Relaxed structures from a DFT study of W at the Σ13 (510)[001] symmetric tilt grain boundary in bcc Mo

They can include metastable forms and reference structures, such as a clean host or a free molecule. Learned potentials proposed many of the starting structures, and made any amorphous part.

A slab (Mo125W), relaxed in r2SCAN with the first 18 atoms held:
126
Lattice="4.7262 8.0329 0 -4.7262 8.0329 0 0 0 38.15" pbc="T T F"
Mo -0.001 0.581 16.855
Mo -1.576 8.614 16.855
Mo 1.574 8.614 16.855
Mo -0.001 3.778 17.191
Mo -1.576 11.811 17.191
Mo 1.574 11.811 17.191
Mo -3.152 6.834 18.464
Mo -0.001 6.834 18.464
Mo 3.15 6.834 18.464
Mo -3.152 9.975 18.459
Mo -0.001 9.975 18.459
Mo 3.15 9.975 18.459
Mo -0.001 3.777 19.731
Mo -1.576 11.81 19.731
Mo 1.574 11.81 19.731
Mo -0.001 0.579 20.065
Mo -1.576 8.612 20.065
Mo 1.574 8.612 20.065
Mo -1.577 4.21 6.504
Mo 1.574 4.21 6.505
Mo -0.002 12.243 6.505
Mo -1.577 7.387 7.107
Mo 1.574 7.385 7.107
Mo -0.003 15.42 7.107
Mo -0.002 2.519 7.527
Mo -1.577 10.552 7.527
Mo 1.574 10.552 7.526
Mo -3.152 5.57 8.118
Mo -0.002 5.57 8.118
Mo 3.149 5.57 8.118
Mo -3.152 8.625 8.733
Mo -0.002 8.625 8.733
Mo 3.149 8.625 8.733
Mo -1.577 3.683 9.406
Mo 1.574 3.683 9.406
Mo -0.002 11.716 9.406
Mo -1.577 6.787 10.054
Mo 1.574 6.787 10.054
Mo -0.002 14.82 10.054
Mo -0.002 1.833 10.615
Mo -1.577 9.866 10.615
Mo 1.574 9.866 10.615
Mo -0.002 4.941 11.225
Mo -1.577 12.973 11.225
Mo 1.574 12.973 11.225
Mo -3.152 8.022 11.87
Mo -0.002 8.022 11.87
Mo 3.149 8.022 11.87
Mo -1.577 3.082 12.463
Mo 1.574 3.082 12.463
Mo -0.002 11.115 12.463
Mo -1.577 6.175 13.14
Mo 1.574 6.175 13.14
Mo -0.001 14.208 13.14
Mo -0.001 1.223 13.718
Mo -1.577 9.256 13.718
Mo 1.574 9.256 13.718
Mo -0.001 4.346 14.279
Mo -1.577 12.379 14.279
Mo 1.574 12.379 14.279
Mo -3.152 7.409 15.007
Mo -0.001 7.409 15.007
Mo 3.149 7.409 15.007
Mo -3.152 10.493 15.478
Mo -0.001 10.493 15.478
Mo 3.15 10.493 15.478
Mo -1.577 5.631 16.269
Mo 1.574 5.631 16.269
Mo -0.001 13.664 16.269
Mo -1.576 5.63 20.657
Mo 1.575 5.63 20.657
Mo -0.001 13.663 20.658
Mo -3.151 10.499 21.438
Mo 0 10.499 21.438
Mo 3.15 10.499 21.437
Mo -3.151 7.411 21.91
Mo 0 7.411 21.91
Mo 3.15 7.411 21.91
Mo 0 4.349 22.641
Mo -1.575 12.382 22.641
Mo 1.576 12.381 22.641
Mo 0 1.227 23.199
Mo -1.575 9.26 23.199
Mo 1.576 9.26 23.199
Mo -1.575 6.185 23.798
Mo 1.576 6.185 23.797
Mo 0 14.218 23.798
Mo -1.574 3.098 24.465
Mo 1.576 3.098 24.465
Mo 0 11.131 24.465
Mo -3.15 8.029 25.035
Mo 0.001 8.029 25.035
Mo 3.151 8.029 25.035
Mo 0.001 4.948 25.681
Mo -1.575 12.981 25.682
Mo 1.576 12.981 25.681
Mo 0.001 1.856 26.301
Mo -1.574 9.889 26.301
Mo 1.577 9.889 26.3
Mo -1.575 6.797 26.916
Mo 1.577 6.799 26.917
Mo 0.002 14.83 26.917
Mo -1.575 3.7 27.547
Mo 1.577 3.7 27.545
Mo 0.002 11.733 27.546
Mo -3.149 8.65 28.106
Mo 0.001 8.651 28.105
Mo 3.153 8.651 28.105
Mo -3.149 5.545 28.747
Mo 0.001 5.545 28.746
Mo 3.154 5.545 28.747
Mo 0 2.455 29.434
Mo -1.573 10.488 29.434
Mo 1.577 10.489 29.436
Mo -1.574 7.434 30.036
W 1.578 7.428 30.025
Mo 0.002 15.467 30.036
Mo -1.571 4.389 30.627
Mo 1.578 4.389 30.628
Mo -0.001 12.422 30.627
Mo -3.147 9.24 31.056
Mo -0.005 9.254 31.059
Mo 3.158 9.257 31.059
Mo -3.148 6.097 31.648
Mo 0.001 6.075 31.659
Mo 3.154 6.075 31.659

A slab (Mo125W), relaxed in r2SCAN with the first 18 atoms held:
126
Lattice="4.7262 8.0329 0 -4.7262 8.0329 0 0 0 38.15" pbc="T T F"
Mo -0.001 0.581 16.855
Mo -1.576 8.614 16.855
Mo 1.574 8.614 16.855
Mo -0.001 3.778 17.191
Mo -1.576 11.811 17.191
Mo 1.574 11.811 17.191
Mo -3.152 6.834 18.464
Mo -0.001 6.834 18.464
Mo 3.15 6.834 18.464
Mo -3.152 9.975 18.459
Mo -0.001 9.975 18.459
Mo 3.15 9.975 18.459
Mo -0.001 3.777 19.731
Mo -1.576 11.81 19.731
Mo 1.574 11.81 19.731
Mo -0.001 0.579 20.065
Mo -1.576 8.612 20.065
Mo 1.574 8.612 20.065
Mo -1.577 4.225 6.504
Mo 1.574 4.224 6.508
Mo 0 12.257 6.504
Mo -1.586 7.398 7.106
Mo 1.574 7.407 7.108
Mo 0.009 15.432 7.107
Mo -0.004 2.526 7.523
Mo -1.574 10.559 7.523
Mo 1.574 10.562 7.528
Mo -3.152 5.579 8.119
Mo -0.001 5.578 8.119
Mo 3.15 5.578 8.118
Mo -3.152 8.636 8.731
Mo 0.001 8.633 8.733
Mo 3.148 8.633 8.733
Mo -1.575 3.69 9.405
W 1.574 3.692 9.402
Mo -0.002 11.723 9.405
Mo -1.576 6.794 10.053
Mo 1.574 6.792 10.053
Mo -0.001 14.827 10.053
Mo -0.003 1.838 10.617
Mo -1.574 9.871 10.617
Mo 1.574 9.872 10.616
Mo -0.002 4.947 11.226
Mo -1.575 12.98 11.226
Mo 1.574 12.979 11.225
Mo -3.152 8.027 11.87
Mo 0 8.027 11.87
Mo 3.149 8.028 11.87
Mo -1.577 3.087 12.464
Mo 1.574 3.086 12.461
Mo 0 11.12 12.464
Mo -1.577 6.18 13.141
Mo 1.574 6.18 13.141
Mo 0 14.213 13.141
Mo -0.001 1.227 13.719
Mo -1.576 9.26 13.719
Mo 1.574 9.26 13.718
Mo -0.001 4.349 14.279
Mo -1.576 12.382 14.279
Mo 1.574 12.382 14.28
Mo -3.152 7.412 15.007
Mo -0.001 7.412 15.007
Mo 3.15 7.412 15.007
Mo -3.152 10.495 15.477
Mo -0.001 10.495 15.478
Mo 3.15 10.495 15.479
Mo -1.576 5.631 16.269
Mo 1.574 5.631 16.269
Mo -0.001 13.665 16.269
Mo -1.576 5.631 20.657
Mo 1.575 5.631 20.657
Mo -0.001 13.664 20.657
Mo -3.152 10.499 21.437
Mo -0.001 10.5 21.437
Mo 3.15 10.499 21.437
Mo -3.152 7.412 21.91
Mo -0.001 7.412 21.91
Mo 3.15 7.412 21.91
Mo -0.001 4.35 22.64
Mo -1.576 12.383 22.64
Mo 1.574 12.383 22.64
Mo -0.001 1.229 23.199
Mo -1.576 9.262 23.199
Mo 1.574 9.262 23.199
Mo -1.576 6.186 23.797
Mo 1.574 6.186 23.797
Mo -0.001 14.219 23.797
Mo -1.576 3.1 24.465
Mo 1.575 3.1 24.465
Mo -0.001 11.133 24.465
Mo -3.152 8.032 25.034
Mo -0.001 8.032 25.034
Mo 3.15 8.032 25.034
Mo -0.001 4.951 25.68
Mo -1.576 12.984 25.68
Mo 1.574 12.984 25.68
Mo -0.001 1.859 26.3
Mo -1.576 9.892 26.3
Mo 1.575 9.892 26.3
Mo -1.576 6.801 26.915
Mo 1.575 6.801 26.915
Mo -0.001 14.834 26.915
Mo -1.576 3.705 27.545
Mo 1.575 3.705 27.545
Mo -0.001 11.738 27.545
Mo -3.152 8.655 28.105
Mo -0.001 8.655 28.105
Mo 3.15 8.655 28.105
Mo -3.152 5.55 28.745
Mo -0.001 5.55 28.745
Mo 3.15 5.55 28.745
Mo -0.001 2.46 29.432
Mo -1.576 10.493 29.432
Mo 1.575 10.493 29.432
Mo -1.576 7.438 30.031
Mo 1.575 7.438 30.032
Mo -0.001 15.471 30.032
Mo -1.576 4.394 30.625
Mo 1.575 4.394 30.625
Mo -0.001 12.427 30.625
Mo -0.002 9.249 31.053
Mo -3.15 9.251 31.053
Mo 3.149 9.254 31.052
Mo -3.151 6.088 31.649
Mo -0.001 6.089 31.649
Mo 3.15 6.087 31.65

A slab (Mo125W), relaxed in r2SCAN with the first 18 atoms held:
126
Lattice="4.7262 8.0329 0 -4.7262 8.0329 0 0 0 38.15" pbc="T T F"
Mo -0.001 0.581 16.855
Mo -1.576 8.614 16.855
Mo 1.574 8.614 16.855
Mo -0.001 3.778 17.191
Mo -1.576 11.811 17.191
Mo 1.574 11.811 17.191
Mo -3.152 6.834 18.464
Mo -0.001 6.834 18.464
Mo 3.15 6.834 18.464
Mo -3.152 9.975 18.459
Mo -0.001 9.975 18.459
Mo 3.15 9.975 18.459
Mo -0.001 3.777 19.731
Mo -1.576 11.81 19.731
Mo 1.574 11.81 19.731
Mo -0.001 0.579 20.065
Mo -1.576 8.612 20.065
Mo 1.574 8.612 20.065
Mo -1.577 4.218 6.505
Mo 1.574 4.218 6.505
Mo -0.001 12.251 6.505
Mo -1.576 7.395 7.107
Mo 1.574 7.394 7.107
Mo -0.002 15.428 7.108
Mo -0.001 2.526 7.527
Mo -1.577 10.559 7.527
Mo 1.574 10.559 7.527
Mo -3.152 5.577 8.118
Mo -0.001 5.577 8.118
Mo 3.149 5.577 8.118
Mo -3.152 8.631 8.733
Mo -0.001 8.632 8.734
Mo 3.149 8.631 8.734
Mo -1.577 3.689 9.407
Mo 1.574 3.689 9.407
Mo -0.001 11.722 9.407
Mo -1.577 6.793 10.054
Mo 1.574 6.793 10.054
Mo -0.001 14.826 10.054
Mo -0.001 1.838 10.616
Mo -1.577 9.871 10.616
Mo 1.574 9.871 10.616
Mo -0.001 4.946 11.226
Mo -1.577 12.979 11.226
Mo 1.574 12.979 11.225
Mo -3.152 8.027 11.87
Mo -0.001 8.027 11.87
Mo 3.15 8.027 11.87
Mo -1.577 3.086 12.464
Mo 1.574 3.086 12.464
Mo -0.001 11.119 12.464
Mo -1.577 6.179 13.14
Mo 1.574 6.179 13.14
Mo -0.001 14.212 13.14
Mo -0.001 1.226 13.719
Mo -1.577 9.259 13.719
Mo 1.574 9.259 13.719
Mo -0.001 4.348 14.279
Mo -1.577 12.381 14.279
Mo 1.574 12.381 14.279
Mo -3.152 7.411 15.007
Mo -0.001 7.411 15.007
Mo 3.15 7.411 15.007
Mo -3.152 10.495 15.478
Mo -0.001 10.495 15.478
Mo 3.15 10.495 15.478
Mo -1.577 5.631 16.269
Mo 1.574 5.631 16.269
Mo -0.001 13.665 16.269
Mo -1.576 5.63 20.656
Mo 1.574 5.63 20.656
Mo -0.001 13.663 20.657
Mo -3.152 10.499 21.437
Mo -0.001 10.499 21.438
Mo 3.15 10.499 21.437
Mo -3.152 7.411 21.909
Mo -0.001 7.411 21.909
Mo 3.15 7.411 21.909
Mo -0.001 4.348 22.64
Mo -1.577 12.381 22.64
Mo 1.574 12.381 22.64
Mo -0.001 1.227 23.199
Mo -1.577 9.26 23.199
Mo 1.574 9.26 23.199
Mo -1.577 6.185 23.797
Mo 1.575 6.185 23.797
Mo -0.001 14.218 23.797
Mo -1.577 3.097 24.465
Mo 1.574 3.098 24.465
Mo -0.001 11.131 24.465
Mo -3.152 8.029 25.034
Mo -0.001 8.029 25.034
Mo 3.149 8.029 25.034
Mo -0.001 4.948 25.679
Mo -1.576 12.982 25.68
Mo 1.573 12.982 25.68
Mo -0.001 1.855 26.301
Mo -1.576 9.888 26.3
Mo 1.573 9.888 26.3
Mo -1.576 6.797 26.916
Mo 1.573 6.798 26.916
Mo -0.001 14.83 26.915
Mo -1.578 3.702 27.543
Mo 1.575 3.702 27.543
Mo -0.001 11.734 27.546
Mo -3.151 8.65 28.104
Mo 3.149 8.65 28.104
Mo -0.001 8.65 28.105
Mo -3.151 5.546 28.748
Mo -0.001 5.543 28.747
Mo 3.149 5.546 28.748
W -0.002 2.459 29.424
Mo -1.577 10.489 29.435
Mo 1.574 10.489 29.435
Mo -1.577 7.434 30.034
Mo 1.574 7.434 30.034
Mo -0.002 15.47 30.034
Mo -1.572 4.389 30.624
Mo 1.569 4.389 30.624
Mo -0.002 12.426 30.626
Mo -0.002 9.269 31.05
Mo -3.154 9.237 31.065
Mo 3.151 9.239 31.065
Mo -3.156 6.094 31.65
Mo -0.002 6.084 31.652
Mo 3.152 6.094 31.651
